Relaxed structures from a DFT study of an O vacancy near the interface of amorphous HfO2 on amorphous Al2O3

They can include metastable forms and reference structures, such as a clean host or a free molecule. Learned potentials proposed many of the starting structures, and made any amorphous part.

A periodic cell (Al52Hf40O157, charge +1, net moment 1 μB), relaxed in r2SCAN:
249
Lattice="11 0 0 0 11 0 0 0 23.3476" pbc="T T T"
O 0.799 4.472 0.134
Hf 0.131 6.539 0.203
Hf 1.238 9.46 0.272
O 2.363 0.182 0.459
O 9.643 3.117 0.493
O 3.797 5.377 0.522
O 7.253 7.318 0.595
Hf 4.805 9.705 0.721
Hf 8.105 1.887 0.797
Hf 4.694 2.266 0.81
O 10.236 8.283 1.14
Hf 8.229 8.975 1.136
O 1.837 7.57 1.154
O 4.535 7.678 1.227
O 8.639 0.067 1.51
O 7.617 5.02 1.498
O 0.92 1.874 1.661
Hf 5.512 5.839 1.782
O 6.445 9.737 1.783
O 10.331 5.73 2.018
Hf 0.169 3.765 2.096
O 5.239 3.873 2.057
O 6.507 1.526 2.248
O 3.628 9.941 2.282
O 1.03 9.786 2.381
Hf 2.235 0.544 2.615
O 3.923 1.693 2.658
O 1.739 4.337 3.042
Hf 3.068 8.018 2.968
Hf 10.832 8.177 3.141
O 8.589 9.051 3.176
Hf 8.535 5.298 3.254
Hf 7.535 0.031 3.368
O 4.071 6.313 3.388
O 6.723 6.496 3.421
O 9.717 3.569 3.525
Hf 5.549 2.75 3.742
O 1.431 7.093 3.696
O 7.234 3.913 4.157
O 9.517 6.946 4.196
O 1.596 0.898 4.5
O 9.181 0.504 4.551
Hf 2.618 5.215 4.573
O 4.52 4.166 4.685
Hf 7.529 7.987 4.68
O 3.312 8.87 4.725
O 6.512 9.839 4.748
O 10.945 9.111 4.93
Hf 8.657 2.497 4.97
O 6.662 1.572 5.09
Hf 10.985 0.066 5.457
O 2.04 3.498 5.634
Hf 5.67 5.671 5.61
O 7.714 6.076 5.732
O 4.308 0.513 5.836
O 5.759 7.699 5.76
Hf 4.705 9.436 5.929
O 1.302 6.043 6.033
O 10.032 5.085 6.11
Hf 10.506 7.194 6.123
O 10.447 2.114 6.179
O 8.67 8.585 6.193
Hf 2.7 1.678 6.42
O 3.794 6.037 6.369
O 8.128 3.158 6.849
O 1.502 0.013 6.909
Hf 0.638 4.159 6.973
Hf 5.805 1.335 7.119
O 4.408 2.874 7.056
O 0.917 8.216 7.335
O 9.974 10.615 7.333
Hf 8.391 5.089 7.448
O 7.823 0.839 7.527
O 6.231 5.038 7.464
Hf 7.97 9.858 7.511
O 5.899 10.248 7.597
Hf 2.556 7.003 7.665
O 3.714 8.78 7.734
O 1.542 2.478 7.93
O 9.579 6.904 7.869
Hf 9.509 1.821 8.065
O 10.082 3.836 8.403
O 1.513 5.356 8.385
Hf 0.629 9.933 8.414
O 3.726 0.817 8.49
Hf 4.945 4.051 8.695
O 6.036 2.326 8.943
O 4.143 5.918 9.277
O 8.384 9.262 9.314
O 10.98 0.798 9.386
Hf 4.24 9.974 9.359
O 8.341 5.463 9.517
Hf 2.18 1.69 9.68
O 3.208 3.531 9.678
O 2.12 10.369 9.769
O 2.283 7.35 9.897
Hf 9.415 7.321 9.858
O 5.761 8.483 9.938
O 10.992 8.666 9.942
O 8.883 2.19 9.967
Hf 2.199 5.236 10.266
O 5.814 10.956 10.354
Hf 9.569 4.063 10.505
O 0.814 3.776 10.551
O 5.632 3.977 10.788
Hf 4.514 7.184 10.844
Hf 5.638 1.882 10.9
O 10.513 6.039 10.995
Hf 7.215 9.613 11.013
O 3.726 1.489 11.213
O 3.644 9.007 11.22
Hf 10.15 0.86 11.308
Hf 1.525 8.917 11.386
O 8.339 7.883 11.454
O 1.272 1.449 11.61
O 8.191 0.302 11.742
O 8.234 4.439 12.035
O 3.202 5.963 11.984
O 6.12 6.515 12.001
O 10.155 2.719 12.104
Al 6.505 4.776 12.055
O 10.962 10.126 12.1
Al 0.863 3.191 12.234
Al 2.744 1.216 12.723
O 6.455 2.091 12.727
Al 10.733 6.276 12.76
O 1.106 7.45 12.813
Al 7.466 7.346 12.954
O 6.816 9.114 12.961
O 0.626 4.779 13.106
O 2.115 10.453 13.201
Al 8.094 1.332 13.342
O 2.244 2.917 13.357
O 9.05 6.35 13.54
O 4.241 0.644 13.633
Al 2.741 6.598 13.617
O 9.801 0.738 13.662
O 6.568 4.608 13.846
Al 0.318 10.674 13.871
Al 8.357 4.547 13.966
O 3.525 8.195 13.978
Al 5.607 1.543 14.215
O 8.615 2.812 14.295
Al 3.566 10.015 14.25
O 7.003 0.467 14.536
O 4.361 5.869 14.47
Al 6.817 9.696 14.649
Al 1.51 4.09 14.681
O 6.739 7.325 14.72
O 0.844 1.201 14.885
Al 10.199 2.115 14.92
Al 4.879 7.535 15.009
Al 5.376 4.618 15.127
O 1.942 5.837 15.067
O 10.81 9.635 15.206
O 10.82 3.802 15.347
O 5.158 9.501 15.281
O 5.207 2.811 15.394
O 8.212 9.176 15.608
O 8.409 5.205 15.788
O 3.057 10.813 15.765
Al 8.201 7.297 15.876
Al 2.176 1.343 16.038
O 2.395 3.197 15.986
O 9.978 7.068 16.191
O 9.61 1.2 16.322
Al 10.235 5.183 16.43
Al 9.293 10.403 16.366
Al 0.046 8.448 16.491
O 4.303 7.341 16.677
Al 2.27 6.253 16.807
O 5.843 4.905 16.879
Al 4.339 10.308 16.985
O 1.614 7.914 17.137
Al 5.497 2.406 17.161
O 5.295 0.732 17.333
Al 7.63 4.672 17.334
O 0.725 5.481 17.345
O 7.234 2.859 17.357
O 7.367 7.187 17.48
Al 8.482 1.645 17.573
O 10.328 9.677 17.632
O 7.997 10.961 17.648
O 2.495 1.544 17.744
Al 2.542 3.389 17.773
Al 5.62 7.632 17.798
O 9.573 4.392 17.943
O 3.19 5.191 17.921
O 5.512 9.345 18.011
O 2.963 10.059 18.194
O 4.401 3.176 18.41
Al 4.909 4.998 18.462
Al 2.118 8.645 18.669
Al 6.831 10.26 18.733
O 1.178 3.516 18.945
Al 0.158 5 19.013
O 9.073 2.07 19.148
O 7.601 5.142 19.081
Al 2.695 0.486 19.239
O 5.37 6.604 19.179
Al 10.682 10.366 19.232
Al 7.972 6.998 19.293
O 0.856 0.617 19.536
O 9.685 6.952 19.527
Al 8.788 3.852 19.608
O 7.532 8.852 19.58
O 0.691 8.988 19.664
O 1.092 6.232 19.947
O 3.064 7.879 19.912
O 6.686 0.374 20.175
Al 1.016 2.279 20.191
O 2.762 1.944 20.299
O 5.339 4.454 20.281
Al 3.99 3.177 20.356
Al 0.008 7.557 20.44
O 9.436 10.806 20.382
O 10.262 4.22 20.532
O 3.841 10.593 20.538
Al 8.222 1.301 20.551
Al 2.68 6.257 20.74
O 7.819 3.075 20.913
Al 5.744 6.083 20.985
O 2.968 4.475 21.101
O 7.293 6.977 21.085
Al 3.984 8.845 21.122
Al 5.235 0.399 21.331
O 5.117 2.209 21.296
Al 7.236 8.726 21.314
Al 6.329 3.49 21.683
O 4.328 6.934 21.685
O 5.636 9.341 21.824
O 0.494 2.413 21.898
O 0.152 8.087 22.148
Al 9.546 10.671 22.123
O 8.457 1.036 22.332
Al 10.382 3.868 22.337
O 6.389 5.124 22.443
O 1.963 6.289 22.403
O 8.44 9.336 22.458
O 9.523 5.577 22.681
O 3.11 8.891 22.731
Al 2.568 4.49 22.892
O 0.077 10.928 22.877
O 5.07 0.478 23.166
Al 7.84 5.807 23.214
Al 1.338 1.543 23.253
O 6.501 2.75 23.318
O 2.905 2.755 23.311
Al 3.328 7.061 23.326

A periodic cell (Al52Hf40O157), relaxed in r2SCAN:
249
Lattice="11 0 0 0 11 0 0 0 23.3476" pbc="T T T"
O 0.788 4.469 0.148
Hf 0.091 6.536 0.205
Hf 1.372 9.365 0.381
O 9.674 3.061 0.507
O 3.794 5.365 0.508
O 2.53 0.153 0.605
O 7.196 7.273 0.579
Hf 4.635 2.279 0.724
Hf 8.16 1.834 0.771
Hf 4.418 9.803 0.868
Hf 8.105 8.952 1.106
O 1.774 7.405 1.163
O 4.482 7.725 1.241
O 10.173 8.252 1.185
O 8.658 0.018 1.509
O 7.562 5.001 1.525
O 0.961 1.843 1.684
O 6.362 9.803 1.76
Hf 5.396 5.889 1.86
O 5.246 3.87 2.017
O 10.248 5.635 2.023
Hf 0.137 3.721 2.114
O 6.93 1.71 2.527
O 1.123 9.727 2.494
O 4.019 1.734 2.621
Hf 2.31 0.538 2.733
O 3.81 10.128 2.799
Hf 2.915 8.174 2.864
O 1.687 4.329 3.077
Hf 8.516 5.285 3.223
Hf 10.751 8.224 3.17
O 8.48 9.029 3.177
Hf 7.42 10.892 3.317
O 3.959 6.359 3.356
O 9.599 3.48 3.497
O 6.674 6.485 3.469
Hf 5.498 2.828 3.735
O 1.283 7.093 3.696
O 9.435 6.959 4.214
O 7.187 3.999 4.276
O 9.029 0.627 4.463
O 1.512 0.975 4.534
Hf 2.536 5.348 4.534
O 4.467 4.226 4.666
Hf 7.448 7.973 4.722
O 6.421 9.843 4.75
O 3.127 8.716 4.867
O 10.812 9.189 4.958
Hf 8.515 2.562 5.069
O 6.544 1.677 5.191
Hf 10.864 0.143 5.454
O 1.968 3.572 5.647
Hf 5.61 5.684 5.655
O 4.185 0.529 5.845
O 5.66 7.711 5.761
O 7.641 6.169 5.856
Hf 4.553 9.432 5.879
O 9.963 5.108 6.12
O 1.231 6.11 6.06
Hf 10.438 7.239 6.121
O 10.335 2.143 6.183
O 8.588 8.638 6.221
Hf 2.605 1.743 6.403
O 3.73 6.016 6.413
O 1.396 0.073 6.897
O 8.093 3.21 6.926
Hf 0.587 4.217 6.987
Hf 5.687 1.34 7.133
O 4.314 2.906 7.07
O 0.842 8.268 7.338
O 9.889 10.674 7.338
O 7.736 0.879 7.537
O 6.179 5.04 7.509
Hf 8.34 5.15 7.496
Hf 7.872 9.895 7.536
Hf 2.489 7.047 7.644
O 5.81 10.258 7.605
O 3.647 8.803 7.755
O 1.474 2.513 7.941
O 9.546 6.936 7.888
Hf 9.434 1.85 8.097
O 10.044 3.864 8.432
O 1.468 5.4 8.402
Hf 0.564 9.978 8.403
O 3.679 0.84 8.507
Hf 4.872 4.067 8.707
O 5.96 2.347 8.95
O 4.095 5.936 9.314
O 8.341 9.293 9.329
O 10.922 0.829 9.401
Hf 4.202 9.995 9.351
O 8.309 5.506 9.556
Hf 2.139 1.713 9.681
O 3.145 3.554 9.71
O 2.069 10.389 9.762
O 2.227 7.38 9.92
Hf 9.391 7.358 9.875
O 5.732 8.497 9.947
O 10.949 8.705 9.946
O 8.818 2.222 9.992
Hf 2.146 5.277 10.283
O 5.788 10.975 10.355
Hf 9.546 4.086 10.519
O 0.766 3.802 10.563
O 5.596 3.991 10.807
Hf 5.604 1.899 10.91
Hf 4.485 7.203 10.858
O 10.498 6.072 11.006
Hf 7.175 9.628 11.027
O 3.695 1.498 11.221
O 3.614 9.032 11.219
Hf 10.118 0.868 11.325
Hf 1.499 8.933 11.376
O 8.318 7.909 11.474
O 1.242 1.464 11.614
O 8.164 0.309 11.756
O 8.211 4.456 12.049
O 3.176 5.982 11.999
O 6.097 6.534 12.009
O 10.127 2.729 12.116
Al 6.481 4.795 12.061
O 10.933 10.138 12.107
Al 0.834 3.205 12.238
Al 2.716 1.223 12.728
O 6.428 2.092 12.74
Al 10.716 6.296 12.774
O 1.087 7.47 12.83
Al 7.445 7.359 12.965
O 6.784 9.123 12.977
O 0.603 4.793 13.11
O 2.096 10.454 13.191
Al 8.068 1.339 13.353
O 2.22 2.928 13.355
O 9.032 6.366 13.55
Al 2.722 6.607 13.632
O 4.208 0.654 13.652
O 9.779 0.74 13.669
O 6.552 4.626 13.849
Al 0.302 10.672 13.872
Al 8.338 4.551 13.969
O 3.516 8.198 13.986
Al 5.584 1.541 14.232
O 8.595 2.815 14.303
Al 3.542 10.014 14.25
O 6.987 0.47 14.545
O 4.346 5.879 14.488
Al 1.501 4.077 14.685
O 6.731 7.325 14.729
Al 6.809 9.701 14.665
O 0.836 1.194 14.877
Al 10.184 2.11 14.919
Al 4.873 7.544 15.023
Al 5.37 4.631 15.137
O 1.927 5.824 15.071
O 10.803 9.627 15.206
O 10.81 3.791 15.338
O 5.149 9.502 15.285
O 5.198 2.832 15.384
O 8.21 9.169 15.61
O 8.402 5.197 15.787
O 3.019 10.77 15.77
Al 8.204 7.283 15.874
Al 2.165 1.314 16.043
O 2.377 3.174 15.989
O 9.982 7.056 16.183
O 9.611 1.19 16.321
Al 10.221 5.159 16.43
Al 9.302 10.39 16.37
Al 0.051 8.435 16.489
O 4.337 7.364 16.695
Al 2.233 6.218 16.814
O 5.855 4.891 16.884
Al 4.349 10.279 16.975
Al 5.493 2.401 17.143
O 1.621 7.893 17.124
O 5.269 0.732 17.224
Al 7.642 4.644 17.347
O 0.701 5.46 17.348
O 7.233 2.833 17.368
O 7.391 7.162 17.489
Al 8.491 1.629 17.583
O 10.344 9.665 17.634
O 8.009 10.944 17.644
O 2.485 1.515 17.745
Al 2.538 3.356 17.781
Al 5.649 7.625 17.816
O 9.555 4.336 17.92
O 3.189 5.17 17.894
O 5.557 9.348 18.033
O 2.985 10.036 18.193
O 4.394 3.152 18.39
Al 4.904 4.975 18.454
Al 2.148 8.612 18.659
Al 6.904 10.209 18.765
O 1.168 3.501 18.944
Al 0.148 5.003 19.029
O 7.624 5.105 19.099
Al 2.719 0.465 19.25
O 9.116 2.022 19.152
O 5.386 6.57 19.172
Al 10.726 10.332 19.24
Al 8.023 6.95 19.297
O 9.75 6.836 19.48
O 0.886 0.59 19.551
Al 8.806 3.803 19.616
O 7.652 8.816 19.568
O 0.716 8.938 19.653
O 1.146 6.212 19.919
O 3.119 7.851 19.878
O 6.745 0.356 20.168
Al 1.03 2.264 20.203
O 5.36 4.408 20.247
O 2.776 1.941 20.285
Al 4.015 3.152 20.362
Al 0.033 7.506 20.432
O 9.511 10.748 20.42
O 10.275 4.198 20.535
O 3.848 10.597 20.53
Al 8.298 1.232 20.569
Al 2.723 6.245 20.73
O 7.861 3.004 20.924
Al 5.775 6.036 20.97
O 2.996 4.46 21.093
O 7.311 6.956 21.06
Al 4.038 8.829 21.085
O 5.132 2.168 21.313
Al 7.28 8.705 21.299
Al 5.284 0.32 21.356
Al 6.37 3.421 21.682
O 4.363 6.899 21.675
O 5.683 9.367 21.684
O 0.514 2.393 21.912
O 0.065 8.021 22.131
Al 9.677 10.602 22.173
O 8.562 0.976 22.337
Al 10.395 3.844 22.348
O 6.422 5.052 22.391
O 1.968 6.279 22.37
O 8.469 9.316 22.466
O 3.108 8.854 22.639
O 9.479 5.498 22.702
Al 2.538 4.501 22.873
O 0.23 10.936 22.919
O 5.066 0.471 23.187
Al 1.343 1.456 23.286
O 6.529 2.67 23.337
O 2.874 2.751 23.272
Al 7.807 5.745 23.25
Al 3.334 7.051 23.311

A periodic cell (Al52Hf40O157, charge +2), relaxed in r2SCAN:
249
Lattice="11 0 0 0 11 0 0 0 23.3476" pbc="T T T"
O 6.511 2.696 0.012
O 0.768 4.476 0.141
Hf 0.106 6.535 0.218
Hf 1.243 9.455 0.262
O 2.346 0.193 0.444
O 9.645 3.103 0.482
O 3.768 5.35 0.525
O 7.201 7.357 0.574
Hf 4.606 2.309 0.713
Hf 4.816 9.676 0.72
Hf 8.15 1.855 0.757
Hf 8.237 8.97 1.122
O 1.822 7.567 1.162
O 4.527 7.653 1.233
O 10.202 8.254 1.169
O 8.677 0.025 1.485
O 7.591 5.066 1.46
O 0.908 1.861 1.663
Hf 5.503 5.821 1.773
O 6.447 9.788 1.808
O 5.244 3.831 2.038
O 10.305 5.69 2.019
Hf 0.143 3.745 2.109
O 3.599 9.906 2.251
O 1.006 9.81 2.363
O 6.969 1.69 2.525
Hf 2.238 0.522 2.595
O 4.052 1.602 2.568
Hf 3.051 7.995 2.972
O 1.703 4.32 3.071
Hf 8.52 5.304 3.201
Hf 10.813 8.22 3.168
O 8.571 9.048 3.193
O 4.043 6.287 3.39
O 6.716 6.496 3.411
Hf 7.546 10.929 3.382
O 9.617 3.518 3.478
Hf 5.534 2.755 3.743
O 1.394 7.116 3.713
O 7.193 3.991 4.241
O 9.492 6.944 4.196
O 9.127 0.664 4.451
O 1.576 0.92 4.466
Hf 2.59 5.207 4.597
O 4.495 4.146 4.692
Hf 7.496 7.96 4.709
O 3.283 8.896 4.707
O 6.489 9.841 4.741
O 10.888 9.186 4.922
Hf 8.577 2.598 5.083
O 6.646 1.637 5.162
Hf 10.954 0.139 5.442
Hf 5.644 5.656 5.638
O 2.013 3.499 5.659
O 5.698 7.697 5.726
O 4.289 0.527 5.829
O 7.671 6.141 5.813
Hf 4.66 9.441 5.939
O 1.253 6.036 6.038
O 9.974 5.069 6.117
Hf 10.467 7.191 6.128
O 10.387 2.154 6.189
O 8.647 8.614 6.197
Hf 2.694 1.694 6.448
O 3.757 6.032 6.372
O 1.459 0.038 6.877
O 8.093 3.193 6.927
Hf 0.599 4.16 6.993
O 4.38 2.888 7.084
Hf 5.775 1.343 7.153
O 0.887 8.226 7.316
O 9.95 10.647 7.315
O 6.196 5.042 7.494
Hf 8.356 5.132 7.502
Hf 7.952 9.875 7.533
O 7.804 0.858 7.556
O 5.883 10.248 7.588
Hf 2.518 7.007 7.675
O 3.683 8.788 7.729
O 1.497 2.474 7.946
O 9.565 6.913 7.883
Hf 9.496 1.825 8.119
O 10.057 3.85 8.434
O 1.488 5.357 8.391
Hf 0.603 9.945 8.403
O 3.7 0.819 8.476
Hf 4.916 4.054 8.735
O 6.008 2.328 8.97
O 4.118 5.924 9.297
O 8.367 9.274 9.33
O 10.939 0.79 9.402
Hf 4.215 9.976 9.368
O 8.318 5.49 9.551
Hf 2.155 1.699 9.698
O 3.172 3.538 9.694
O 2.095 10.379 9.756
Hf 9.4 7.338 9.882
O 2.246 7.357 9.888
O 5.737 8.487 9.942
O 10.972 8.684 9.933
O 8.853 2.203 9.995
Hf 2.165 5.25 10.282
O 5.79 10.957 10.351
Hf 9.552 4.074 10.538
O 0.788 3.78 10.567
O 5.603 3.972 10.816
Hf 5.624 1.876 10.928
Hf 4.5 7.185 10.86
O 10.5 6.051 11.011
Hf 7.188 9.616 11.031
O 3.706 1.484 11.214
O 3.615 9.011 11.217
Hf 10.122 0.859 11.338
Hf 1.5 8.922 11.389
O 8.324 7.895 11.473
O 1.252 1.45 11.618
O 8.158 0.306 11.757
O 3.177 5.974 11.989
O 6.103 6.516 12.013
O 10.138 2.724 12.124
O 8.21 4.441 12.056
Al 6.479 4.774 12.081
O 10.941 10.126 12.107
Al 0.846 3.193 12.25
Al 2.725 1.212 12.732
O 6.436 2.092 12.753
Al 10.715 6.283 12.782
O 1.087 7.459 12.819
Al 7.448 7.347 12.97
O 6.786 9.113 12.973
O 0.614 4.786 13.116
O 2.095 10.452 13.21
Al 8.069 1.329 13.368
O 2.226 2.912 13.37
O 4.227 0.635 13.632
O 9.03 6.353 13.555
Al 2.718 6.598 13.627
O 9.783 0.736 13.666
O 6.545 4.601 13.868
Al 0.301 10.669 13.884
Al 8.334 4.543 13.987
O 3.511 8.191 13.985
Al 5.585 1.534 14.233
O 8.594 2.807 14.315
Al 3.548 10.012 14.26
O 4.339 5.857 14.478
O 6.98 0.458 14.558
Al 1.493 4.092 14.694
O 6.717 7.324 14.733
Al 6.793 9.685 14.666
O 0.822 1.196 14.901
Al 10.18 2.111 14.934
Al 4.857 7.524 15.021
Al 5.348 4.605 15.145
O 1.923 5.84 15.078
O 10.79 9.623 15.207
O 5.134 9.494 15.301
O 5.184 2.792 15.421
O 10.802 3.8 15.356
O 8.19 9.167 15.622
O 8.39 5.201 15.801
O 3.049 10.823 15.774
Al 8.183 7.289 15.887
Al 2.157 1.345 16.047
O 2.377 3.199 15.998
O 9.961 7.06 16.202
O 9.583 1.185 16.33
Al 10.223 5.182 16.44
Al 9.271 10.389 16.379
Al 0.034 8.437 16.49
O 4.275 7.316 16.689
Al 2.269 6.252 16.817
O 5.823 4.897 16.894
Al 4.321 10.303 16.994
O 1.6 7.909 17.144
Al 5.482 2.388 17.185
Al 7.612 4.67 17.345
O 5.293 0.711 17.39
O 7.217 2.852 17.377
O 0.718 5.473 17.354
O 7.344 7.176 17.492
Al 8.46 1.631 17.583
O 10.318 9.663 17.632
O 7.981 10.944 17.681
O 2.482 1.543 17.754
Al 2.524 3.387 17.784
Al 5.595 7.614 17.808
O 3.175 5.184 17.946
O 9.558 4.4 17.957
O 5.478 9.324 18.016
O 2.945 10.056 18.205
O 4.385 3.163 18.431
Al 4.896 4.981 18.476
Al 2.099 8.64 18.674
Al 6.777 10.261 18.742
O 1.16 3.507 18.958
Al 0.145 4.989 19.016
O 7.582 5.137 19.099
Al 2.682 0.482 19.243
O 9.059 2.069 19.155
O 5.362 6.588 19.201
Al 10.672 10.355 19.222
Al 7.935 6.992 19.305
O 0.842 0.607 19.542
Al 8.768 3.847 19.616
O 9.638 6.998 19.564
O 7.443 8.828 19.612
O 0.682 8.987 19.68
O 3.051 7.874 19.916
O 1.057 6.237 19.956
O 6.645 0.389 20.191
Al 1.001 2.264 20.192
O 2.748 1.934 20.312
O 5.333 4.426 20.295
Al 3.968 3.176 20.371
O 9.412 10.778 20.359
Al 8.207 1.282 20.54
O 10.234 4.239 20.536
Al 10.981 7.567 20.455
O 3.834 10.588 20.557
Al 2.651 6.259 20.731
O 7.803 3.061 20.932
Al 5.709 6.058 20.997
O 2.946 4.483 21.094
Al 3.97 8.839 21.128
O 7.279 6.937 21.154
Al 7.205 8.698 21.346
Al 5.214 0.4 21.363
O 5.052 2.225 21.404
Al 6.324 3.471 21.718
O 4.308 6.929 21.695
O 0.454 2.414 21.887
O 5.618 9.336 21.868
Al 9.548 10.638 22.094
O 0.141 8.101 22.171
O 8.45 0.996 22.308
Al 10.362 3.882 22.326
O 1.939 6.29 22.405
O 6.327 5.099 22.479
O 8.442 9.31 22.453
O 9.498 5.591 22.686
O 3.102 8.883 22.74
Al 2.519 4.506 22.876
O 0.07 10.929 22.865
Al 7.795 5.866 23.143
O 5.064 0.476 23.212
Al 1.266 1.516 23.241
O 2.829 2.768 23.285
Al 3.313 7.047 23.331

A periodic cell (Al52Hf40O157), relaxed in r2SCAN:
249
Lattice="11 0 0 0 11 0 0 0 23.3476" pbc="T T T"
O 0.787 4.463 0.143
Hf 0.123 6.534 0.209
Hf 1.224 9.459 0.292
O 2.358 0.177 0.487
O 9.617 3.116 0.512
O 3.789 5.377 0.537
O 7.242 7.279 0.597
Hf 4.771 9.725 0.75
Hf 8.052 1.905 0.881
Hf 4.691 2.211 0.851
O 10.232 8.285 1.138
Hf 8.205 8.951 1.146
O 1.829 7.566 1.158
O 4.516 7.687 1.232
O 8.577 0.045 1.489
O 7.621 4.991 1.518
O 0.893 1.872 1.671
Hf 5.508 5.843 1.782
O 6.42 9.664 1.79
O 5.281 3.873 2.039
O 10.316 5.74 2.015
Hf 0.143 3.762 2.103
O 6.251 1.345 2.153
O 3.619 9.954 2.33
O 1.016 9.781 2.39
Hf 2.223 0.567 2.64
O 3.828 1.771 2.715
O 1.724 4.346 3.028
Hf 3.056 8.013 2.984
Hf 10.821 8.185 3.145
O 8.589 9.05 3.177
Hf 7.506 0.054 3.344
Hf 8.535 5.322 3.272
O 4.071 6.306 3.386
O 6.73 6.516 3.42
O 9.736 3.636 3.586
Hf 5.629 2.744 3.712
O 1.417 7.095 3.691
O 9.515 6.952 4.208
O 7.207 4.021 4.277
O 1.561 0.892 4.52
O 9.137 0.481 4.579
Hf 2.635 5.183 4.564
O 4.527 4.136 4.666
Hf 7.521 8.008 4.693
O 3.292 8.835 4.754
O 6.508 9.852 4.785
Hf 8.627 2.496 4.902
O 10.94 9.108 4.942
O 6.595 1.59 5.154
Hf 10.94 0.067 5.469
O 2.018 3.487 5.617
Hf 5.7 5.635 5.58
O 5.738 7.676 5.736
O 7.723 6.127 5.776
O 4.261 0.472 5.87
Hf 4.7 9.413 5.937
O 1.319 6.042 6.029
O 10.04 5.11 6.13
Hf 10.505 7.2 6.133
O 10.441 2.104 6.169
O 8.674 8.602 6.202
Hf 2.665 1.666 6.394
O 3.811 5.991 6.371
O 8.156 3.152 6.847
O 1.481 0.007 6.921
Hf 0.634 4.158 6.967
Hf 5.76 1.318 7.124
O 4.362 2.859 7.064
O 0.921 8.207 7.345
O 6.233 5.002 7.447
Hf 8.391 5.085 7.446
O 9.95 10.626 7.353
Hf 7.948 9.863 7.517
O 7.78 0.837 7.556
Hf 2.566 6.977 7.645
O 5.873 10.224 7.621
O 3.71 8.754 7.747
O 1.544 2.477 7.925
O 9.576 6.915 7.883
Hf 9.471 1.838 8.031
O 10.085 3.841 8.408
O 1.509 5.351 8.386
Hf 0.615 9.928 8.412
O 3.723 0.804 8.522
Hf 4.92 4.048 8.669
O 6.012 2.336 8.941
O 4.128 5.919 9.269
O 8.367 9.258 9.321
O 10.988 0.804 9.387
Hf 4.233 9.961 9.361
O 8.331 5.46 9.519
Hf 2.168 1.677 9.672
O 3.193 3.525 9.69
O 2.107 10.349 9.774
O 2.272 7.34 9.921
Hf 9.401 7.321 9.862
O 10.978 8.662 9.949
O 8.88 2.188 9.962
O 5.752 8.475 9.954
Hf 2.186 5.231 10.269
O 5.8 10.956 10.369
Hf 9.56 4.057 10.499
O 0.794 3.783 10.561
O 5.614 3.985 10.788
Hf 4.496 7.177 10.845
Hf 5.609 1.891 10.892
O 10.499 6.04 11.002
Hf 7.205 9.614 11.018
O 3.706 1.488 11.226
O 3.634 8.999 11.233
Hf 10.146 0.858 11.292
Hf 1.514 8.909 11.383
O 8.325 7.883 11.464
O 1.257 1.449 11.614
O 8.189 0.297 11.743
O 8.223 4.438 12.036
Al 6.495 4.778 12.049
O 3.193 5.951 11.996
O 6.106 6.516 12.007
O 10.139 2.71 12.107
O 10.949 10.123 12.103
Al 0.844 3.187 12.238
Al 2.725 1.214 12.729
O 6.44 2.086 12.719
Al 10.72 6.272 12.764
O 1.095 7.443 12.824
Al 7.45 7.347 12.958
O 6.804 9.114 12.97
O 0.603 4.772 13.117
O 2.101 10.452 13.204
Al 8.085 1.331 13.334
O 2.225 2.916 13.363
O 9.037 6.348 13.547
Al 2.728 6.595 13.625
O 4.22 0.648 13.651
O 9.783 0.73 13.677
O 6.557 4.613 13.842
Al 0.301 10.67 13.871
Al 8.345 4.546 13.96
O 3.51 8.194 13.991
Al 5.596 1.546 14.214
O 8.601 2.811 14.294
Al 3.547 10.014 14.255
O 6.993 0.471 14.534
O 4.348 5.875 14.483
Al 1.494 4.08 14.686
O 6.728 7.32 14.727
Al 6.807 9.703 14.652
O 0.83 1.197 14.888
Al 10.181 2.108 14.924
Al 4.869 7.541 15.019
Al 5.37 4.626 15.127
O 1.927 5.827 15.074
O 10.799 9.633 15.215
O 5.149 9.503 15.284
O 5.197 2.825 15.381
O 10.805 3.793 15.356
O 8.201 9.175 15.609
O 8.394 5.2 15.791
O 3.027 10.79 15.772
Al 8.189 7.294 15.879
Al 2.161 1.329 16.043
O 2.379 3.187 15.992
O 9.965 7.064 16.196
O 9.598 1.2 16.333
Al 10.214 5.17 16.436
Al 9.285 10.402 16.368
Al 0.031 8.446 16.502
O 4.311 7.36 16.689
Al 2.233 6.238 16.815
O 5.833 4.9 16.882
Al 4.33 10.3 16.984
Al 5.478 2.415 17.148
O 1.599 7.904 17.143
O 5.257 0.745 17.277
Al 7.62 4.657 17.337
O 7.218 2.848 17.358
O 0.697 5.474 17.357
O 7.364 7.188 17.487
Al 8.468 1.639 17.586
O 10.312 9.675 17.642
O 7.984 10.955 17.645
O 2.471 1.533 17.749
Al 2.526 3.377 17.78
Al 5.621 7.641 17.811
O 9.551 4.368 17.941
O 3.173 5.19 17.915
O 5.522 9.359 18.027
O 2.954 10.047 18.195
O 4.381 3.176 18.403
Al 4.892 5 18.464
Al 2.111 8.633 18.676
Al 6.861 10.234 18.757
O 1.16 3.512 18.951
Al 0.135 4.999 19.031
O 7.59 5.131 19.082
Al 2.68 0.476 19.243
O 9.058 2.055 19.162
O 5.36 6.604 19.182
Al 7.977 6.977 19.298
Al 10.666 10.357 19.253
O 0.844 0.607 19.547
O 9.697 6.9 19.518
Al 8.773 3.837 19.616
O 7.57 8.833 19.586
O 0.675 8.971 19.662
O 3.054 7.87 19.923
O 1.095 6.217 19.956
O 6.693 0.358 20.176
Al 1.002 2.273 20.202
O 2.748 1.94 20.295
O 5.319 4.455 20.278
Al 3.978 3.171 20.359
Al 0.004 7.538 20.446
O 9.429 10.799 20.409
O 10.248 4.202 20.539
O 3.824 10.583 20.527
Al 8.218 1.298 20.587
Al 2.677 6.245 20.759
O 7.8 3.073 20.916
Al 5.737 6.073 20.993
O 2.959 4.462 21.117
O 7.287 6.962 21.074
Al 3.977 8.839 21.13
Al 5.226 0.383 21.311
O 5.122 2.191 21.254
Al 7.236 8.708 21.32
Al 6.311 3.47 21.693
O 4.318 6.92 21.693
O 5.632 9.323 21.792
O 0.484 2.401 21.908
O 0.138 8.069 22.146
Al 9.524 10.68 22.161
O 8.464 1.057 22.363
Al 10.365 3.849 22.356
O 6.389 5.107 22.443
O 1.956 6.279 22.415
O 8.427 9.326 22.468
O 9.516 5.564 22.682
O 3.101 8.891 22.737
Al 2.565 4.473 22.915
O 0.072 10.917 22.889
O 5.03 0.452 23.116
Al 7.84 5.766 23.237
Al 1.343 1.548 23.271
O 2.889 2.736 23.321
O 6.471 2.726 23.319
Al 3.316 7.059 23.339
